Relaxed crystal structures

Ca2Ti3O8 (Cmmm), relaxed in r2SCAN+rVV10:
{"group": "Cmmm", "cell": {"a": 3.833, "b": 19.91, "c": 3.827}, "sites": [["Ti", "2a", 0, 0, 0], ["Ti", "4i", 0, 0.1922, 0], ["Ca", "4j", 0, 0.4024, 0.5], ["O", "2b", 0.5, 0, 0], ["O", "2d", 0, 0, 0.5], ["O", "4i", 0, 0.0968, 0], ["O", "4i", 0, 0.2956, 0], ["O", "4j", 0, 0.1806, 0.5]]}

Ca2Ti3O8 (R-3m), relaxed in r2SCAN+rVV10:
{"group": "R-3m", "cell": {"a": 5.956, "c": 15.552}, "sites": [["Ca", "6c", 0, 0, 0.1486], ["Ti", "9e", 0.5, 0, 0], ["O", "6c", 0, 0, 0.3986], ["O", "18h", 0.8175, 0.1825, 0.0683]]}

Ca2Sn3O8 (R-3m), relaxed in r2SCAN+rVV10:
{"group": "R-3m", "cell": {"a": 6.263, "c": 15.825}, "sites": [["Ca", "6c", 0, 0, 0.1462], ["Sn", "9e", 0.5, 0, 0], ["O", "6c", 0, 0, 0.4012], ["O", "18h", 0.8181, 0.1819, 0.0721]]}

Ca2ZnSb2O8 (C2/m), relaxed in r2SCAN+rVV10:
{"group": "C2/m", "cell": {"a": 11.104, "b": 6.175, "c": 5.303, "beta": 109.29}, "sites": [["Ca", "4i", 0.2798, 0, 0.8593], ["Zn", "2a", 0, 0, 0], ["Sb", "4h", 0, 0.2535, 0.5], ["O", "4i", 0.1037, 0, 0.4193], ["O", "4i", 0.3968, 0, 0.5693], ["O", "8j", 0.1075, 0.2304, 0.8708]]}

Ca2Ti2SnO8 (C2/m), relaxed in r2SCAN+rVV10:
{"group": "C2/m", "cell": {"a": 11.209, "b": 6.079, "c": 5.229, "beta": 111.24}, "sites": [["Ca", "4i", 0.2758, 0, 0.8325], ["Sn", "2a", 0, 0, 0], ["Ti", "4h", 0, 0.2687, 0.5], ["O", "4i", 0.1012, 0, 0.4165], ["O", "4i", 0.3982, 0, 0.552], ["O", "8j", 0.1066, 0.2271, 0.8838]]}

Ca2TiSn2O8 (C2/m), relaxed in r2SCAN+rVV10:
{"group": "C2/m", "cell": {"a": 11.189, "b": 6.337, "c": 5.136, "beta": 109.95}, "sites": [["Ca", "4i", 0.2782, 0, 0.8527], ["Ti", "2a", 0, 0, 0], ["Sn", "4h", 0, 0.2611, 0.5], ["O", "4i", 0.1006, 0, 0.4052], ["O", "4i", 0.3882, 0, 0.5494], ["O", "8j", 0.1067, 0.214, 0.9089]]}

Ca7Ti6Nb2O24 (R32), relaxed in r2SCAN+rVV10:
{"group": "R32", "cell": {"a": 10.892, "c": 13.184}, "sites": [["Ca", "3b", 0, 0, 0.5], ["Ca", "9d", 0.5008, 0, 0], ["Ca", "9e", 0.5008, 0, 0.5], ["Nb", "6c", 0, 0, 0.2449], ["Ti", "18f", 0.5016, 0.0017, 0.2518], ["O", "9d", 0.285, 0, 0], ["O", "9d", 0.7747, 0, 0], ["O", "18f", 0.2852, 0.5015, 0.0022], ["O", "9e", 0.2144, 0, 0.5], ["O", "9e", 0.7147, 0, 0.5], ["O", "18f", 0.2094, 0.4924, 0.4926]]}
